Relaxed crystal structures

NaBaSn (Imm2), relaxed in r2SCAN:
{"group": "Imm2", "cell": {"a": 5.546, "b": 8.087, "c": 9.408}, "sites": [["Na", "4d", 0, 0.2178, 0], ["Ba", "2a", 0, 0, 0.365], ["Ba", "2b", 0, 0.5, 0.3101], ["Sn", "4d", 0, 0.3054, 0.6672]]}
